Relaxed structures: P63/mcm Hf5Al3N(10-10) on Fd-3m ZrMo2(100)

2 cells of Hf5Al3N(10-10) on 3 of ZrMo2(100), with [0001] along [011]; the film is strained by +0.2% and −4.7% in the plane and +1.9% along its normal. The learned potential PET-MAD placed the film on the substrate, for up to three pairs of terminations. DFT then relaxed up to 6 Å on each side of the interface, with the rest of the substrate held and the rest of the film rigid, and the same atoms of each slab alone.

The interface (24 Al, 40 Hf, 42 Mo, 8 N and 21 Zr atoms), relaxed in r2SCAN+rVV10:
135
Lattice="5.3648 0 0 0 16.0945 0 0 0 40.32" pbc="T T F"
Zr 0.044 2.687 6.99
Zr 0.044 8.051 6.99
Zr 0.044 13.416 6.99
Mo 2.69 1.247 7.757
Mo 2.701 4.118 7.757
Mo 2.69 6.612 7.757
Mo 2.701 9.483 7.757
Mo 2.69 11.977 7.757
Mo 2.701 14.847 7.757
Zr 0.014 0 8.641
Zr 0.014 5.365 8.641
Zr 0.014 10.729 8.641
Mo 1.35 2.682 9.573
Mo 4.031 2.682 9.562
Mo 1.35 8.047 9.573
Mo 4.031 8.047 9.562
Mo 1.35 13.412 9.573
Mo 4.031 13.412 9.562
Zr 2.687 0 10.502
Zr 2.687 5.365 10.502
Zr 2.687 10.73 10.502
Mo 0.001 1.332 11.432
Mo 0.001 4.025 11.431
Mo 0.001 6.697 11.432
Mo 0.001 9.39 11.431
Mo 0.001 12.062 11.432
Mo 0.001 14.755 11.431
Zr 2.682 2.682 12.382
Zr 2.682 8.047 12.382
Zr 2.682 13.412 12.382
Mo 1.341 0 13.33
Mo 4.024 0 13.33
Mo 1.341 5.365 13.33
Mo 4.024 5.365 13.33
Mo 1.341 10.73 13.33
Mo 4.024 10.73 13.33
Zr 5.352 2.69 14.272
Zr 0.013 8.05 14.264
Zr 5.361 13.409 14.263
Mo 2.657 1.351 15.207
Mo 2.659 4.045 15.225
Mo 2.683 6.699 15.229
Mo 2.726 9.395 15.214
Mo 2.696 12.065 15.22
Mo 2.67 14.75 15.197
Zr 5.337 5.39 16.203
Zr 0.047 10.749 16.159
Zr 5.336 16.079 16.164
Mo 1.3 2.686 17.09
Mo 3.957 2.687 17.088
Mo 1.399 8.067 17.102
Mo 4.084 8.054 17.098
Mo 1.316 13.385 17.086
Mo 4.03 13.409 17.101
Zr 2.82 10.76 18.017
Zr 2.627 16.046 17.972
Zr 2.625 5.45 18.117
Mo 5.355 1.186 18.879
Mo 5.172 4.106 18.893
Mo 0.28 9.418 18.936
Mo 5.338 6.774 19.112
Mo 5.289 14.666 19.05
Mo 5.356 12.07 19.204
Al 2.537 13.501 19.458
Al 2.867 8.159 19.572
Hf 2.589 2.634 19.849
Al 3.794 0.093 20.657
Al 1.291 5.041 20.69
Hf 1.957 10.982 20.955
Hf 5.266 2.578 21.246
Hf 4.604 9.986 21.173
Hf 3.922 5.719 21.662
Hf 1.154 15.435 21.693
Hf 1.116 7.552 21.912
Hf 3.893 13.612 21.919
Al 3.625 3.251 23.301
Hf 3.832 0.267 23.434
Al 1.265 1.724 23.393
N 2.475 6.565 23.366
N 5.136 6.551 23.401
Al 1.073 9.858 23.387
Al 3.684 11.285 23.401
N 2.49 14.507 23.386
N 5.209 14.583 23.351
Hf 1.1 4.767 23.451
Hf 3.784 8.327 23.505
Hf 1.127 12.745 23.469
Hf 3.773 5.608 24.965
Hf 1.114 7.466 25.042
Hf 3.819 13.639 25.025
Hf 1.141 15.478 24.966
Hf 2.443 2.508 25.762
Hf 5.125 2.506 25.75
Hf 2.443 10.556 25.762
Hf 5.125 10.553 25.75
Al 3.786 0.083 26.252
Al 1.101 4.931 26.25
Al 3.786 8.13 26.252
Al 1.101 12.978 26.25
Al 1.098 0.904 27.641
Al 3.789 4.109 27.646
Al 1.098 8.952 27.641
Al 3.789 12.156 27.646
Hf 2.442 6.531 28.134
Hf 5.126 6.529 28.142
Hf 2.442 14.578 28.134
Hf 5.126 14.576 28.142
Hf 3.784 1.583 28.872
Hf 1.105 3.429 28.873
Hf 3.784 9.631 28.872
Hf 1.105 11.476 28.873
Hf 1.1 0.683 30.48
N 2.443 2.503 30.468
N 5.124 2.503 30.466
Hf 3.791 4.324 30.483
Al 1.116 5.769 30.514
Al 3.777 7.286 30.513
Hf 1.1 8.731 30.48
N 2.443 10.551 30.468
N 5.124 10.55 30.466
Hf 3.791 12.371 30.483
Al 1.116 13.816 30.514
Al 3.777 15.333 30.513
Hf 3.781 1.574 32.029
Hf 1.102 3.433 32.028
Hf 3.781 9.621 32.029
Hf 1.102 11.48 32.028
Hf 2.45 6.54 32.911
Hf 5.129 6.517 32.888
Hf 2.45 14.587 32.911
Hf 5.129 14.564 32.888
Al 1.088 0.985 33.412
Al 3.777 4.024 33.413
Al 1.088 9.033 33.412
Al 3.777 12.071 33.413

The strained slab of P63/mcm Hf5Al3N(10-10) alone (24 Al, 40 Hf and 8 N atoms), relaxed in r2SCAN+rVV10:
72
Lattice="5.3648 0 0 0 16.0945 0 0 0 26.88" pbc="T T F"
Al 3.783 0.081 6.988
Al 1.078 4.987 6.989
Al 3.834 8.128 6.989
Al 1.134 13.033 6.988
Hf 2.459 2.56 7.502
Hf 2.451 10.549 7.506
Hf 5.133 10.611 7.548
Hf 5.14 2.508 7.558
Hf 3.795 5.634 8.352
Hf 1.115 7.477 8.353
Hf 3.796 13.683 8.352
Hf 1.118 15.527 8.352
Hf 3.804 0.331 9.91
Al 1.137 1.769 9.895
Al 3.782 3.298 9.895
Hf 1.11 4.735 9.91
N 2.455 6.557 9.899
N 5.137 6.557 9.902
Hf 3.798 8.378 9.909
Al 1.123 9.816 9.894
Al 3.777 11.344 9.894
Hf 1.108 12.783 9.909
N 2.457 14.604 9.902
N 5.139 14.605 9.898
Hf 3.796 5.637 11.5
Hf 1.114 7.477 11.499
Hf 3.795 13.684 11.5
Hf 1.117 15.524 11.499
Hf 5.137 2.532 12.245
Hf 5.137 10.579 12.245
Hf 2.455 2.535 12.257
Hf 2.455 10.582 12.257
Al 3.797 0.11 12.747
Al 1.113 4.957 12.745
Al 3.797 8.157 12.747
Al 1.113 13.005 12.745
Al 1.109 0.931 14.135
Al 3.8 4.135 14.141
Al 1.109 8.978 14.135
Al 3.8 12.182 14.141
Hf 2.454 6.557 14.629
Hf 5.137 6.555 14.636
Hf 2.454 14.604 14.629
Hf 5.137 14.602 14.636
Hf 3.796 1.61 15.367
Hf 1.117 3.456 15.368
Hf 3.796 9.657 15.367
Hf 1.117 11.503 15.368
Hf 1.112 0.71 16.975
N 2.454 2.53 16.963
N 5.136 2.529 16.96
Hf 3.802 4.35 16.978
Al 1.127 5.795 17.008
Al 3.789 7.312 17.007
Hf 1.112 8.757 16.975
N 2.454 10.577 16.963
N 5.136 10.576 16.96
Hf 3.802 12.397 16.978
Al 1.127 13.842 17.008
Al 3.789 15.36 17.007
Hf 3.792 1.6 18.524
Hf 1.113 3.459 18.522
Hf 3.792 9.647 18.524
Hf 1.113 11.506 18.522
Hf 5.141 6.543 19.382
Hf 2.461 6.566 19.406
Hf 2.461 14.614 19.406
Hf 5.141 14.59 19.382
Al 1.1 1.012 19.907
Al 3.789 4.05 19.907
Al 1.1 9.059 19.907
Al 3.789 12.097 19.907

The interface (24 Al, 40 Hf, 42 Mo, 8 N and 21 Zr atoms), relaxed in r2SCAN+rVV10:
135
Lattice="5.3648 0 0 0 16.0945 0 0 0 40.32" pbc="T T F"
Mo 2.683 1.156 7.071
Mo 2.69 4.184 7.073
Mo 2.683 6.521 7.071
Mo 2.69 9.549 7.073
Mo 2.683 11.886 7.071
Mo 2.69 14.913 7.073
Zr 0.006 0.001 7.891
Zr 0.006 5.365 7.891
Zr 0.006 10.73 7.891
Mo 1.35 2.686 8.764
Mo 4.032 2.683 8.764
Mo 4.032 8.048 8.764
Mo 1.35 8.051 8.764
Mo 1.35 13.415 8.764
Mo 4.032 13.412 8.764
Zr 2.689 0.001 9.764
Zr 2.689 5.366 9.764
Zr 2.689 10.731 9.764
Mo 0.004 1.341 10.647
Mo 0.004 6.706 10.647
Mo 0.004 12.071 10.647
Mo 0.004 4.02 10.652
Mo 0.004 9.385 10.652
Mo 0.004 14.75 10.652
Zr 2.685 2.683 11.61
Zr 2.685 8.047 11.61
Zr 2.685 13.412 11.61
Mo 1.341 0 12.559
Mo 4.024 0 12.559
Mo 1.341 5.365 12.559
Mo 4.024 5.365 12.559
Mo 1.341 10.73 12.559
Mo 4.024 10.73 12.559
Zr 0 2.682 13.508
Zr 0 8.047 13.508
Zr 0 13.412 13.508
Mo 2.666 1.329 14.427
Mo 2.699 4.035 14.427
Mo 2.706 6.714 14.435
Mo 2.686 9.398 14.435
Mo 2.671 12.062 14.435
Mo 2.659 14.745 14.437
Zr 0.051 5.377 15.429
Zr 5.355 10.73 15.405
Zr 5.316 16.083 15.428
Mo 1.327 2.686 16.289
Mo 4.039 2.679 16.287
Mo 4.127 8.049 16.305
Mo 1.231 13.415 16.305
Mo 1.403 8.036 16.364
Mo 3.953 13.42 16.367
Zr 2.778 5.396 17.23
Zr 2.661 10.724 17.238
Zr 2.592 16.065 17.232
Mo 5.289 1.221 18.198
Mo 0.087 4.148 18.187
Mo 0.155 9.432 18.328
Mo 5.151 12.028 18.309
Mo 0.239 6.677 18.468
Mo 5.136 14.8 18.457
Zr 2.693 2.687 18.739
Zr 3.092 7.971 18.858
Zr 2.26 13.47 18.869
Al 1.5 0.17 20.186
Al 3.906 5.21 20.19
Al 4.346 13.216 20.543
Al 1.062 8.278 20.552
Hf 2.744 10.737 20.604
Hf 0.032 2.697 20.747
Hf 0.058 10.759 20.968
Hf 2.716 2.688 21.407
Hf 1.307 5.767 21.667
Hf 4.114 15.721 21.668
Hf 3.988 7.639 21.788
Hf 1.436 13.844 21.799
Al 3.96 10.028 23.24
Al 1.487 11.458 23.248
Hf 1.445 0.497 23.276
Al 4.251 1.892 23.348
Al 1.18 3.499 23.345
Hf 3.982 4.893 23.275
N 2.645 6.708 23.288
N 5.34 6.684 23.292
Hf 1.31 8.52 23.327
Hf 4.123 12.966 23.326
N 0.087 14.802 23.295
N 2.783 14.778 23.292
Hf 1.346 5.81 24.892
Hf 4.032 7.641 24.894
Hf 1.4 13.844 24.898
Hf 4.085 15.676 24.893
Hf 2.716 2.694 25.643
Hf 2.716 10.741 25.643
Hf 0.034 2.696 25.655
Hf 0.034 10.744 25.655
Al 1.377 0.271 26.144
Al 4.057 5.119 26.143
Al 1.377 8.318 26.144
Al 4.057 13.166 26.143
Al 4.053 1.092 27.533
Al 1.38 4.296 27.539
Al 4.053 9.14 27.533
Al 1.38 12.344 27.539
Hf 0.033 6.719 28.026
Hf 2.717 6.717 28.034
Hf 0.033 14.766 28.026
Hf 2.717 14.764 28.034
Hf 1.375 1.771 28.765
Hf 4.061 3.617 28.766
Hf 1.375 9.819 28.765
Hf 4.061 11.664 28.766
Hf 4.056 0.871 30.372
N 0.034 2.692 30.36
N 2.715 2.691 30.358
Hf 1.382 4.512 30.375
Al 4.071 5.957 30.406
Al 1.368 7.474 30.405
Hf 4.056 8.919 30.372
N 0.034 10.739 30.36
N 2.715 10.738 30.358
Hf 1.382 12.559 30.375
Al 4.071 14.004 30.406
Al 1.368 15.521 30.405
Hf 1.372 1.762 31.922
Hf 4.058 3.621 31.92
Hf 1.372 9.809 31.922
Hf 4.058 11.668 31.92
Hf 0.04 6.728 32.803
Hf 2.72 6.705 32.78
Hf 0.04 14.775 32.803
Hf 2.72 14.752 32.78
Al 4.044 1.173 33.304
Al 1.368 4.212 33.305
Al 4.044 9.22 33.304
Al 1.368 12.259 33.305
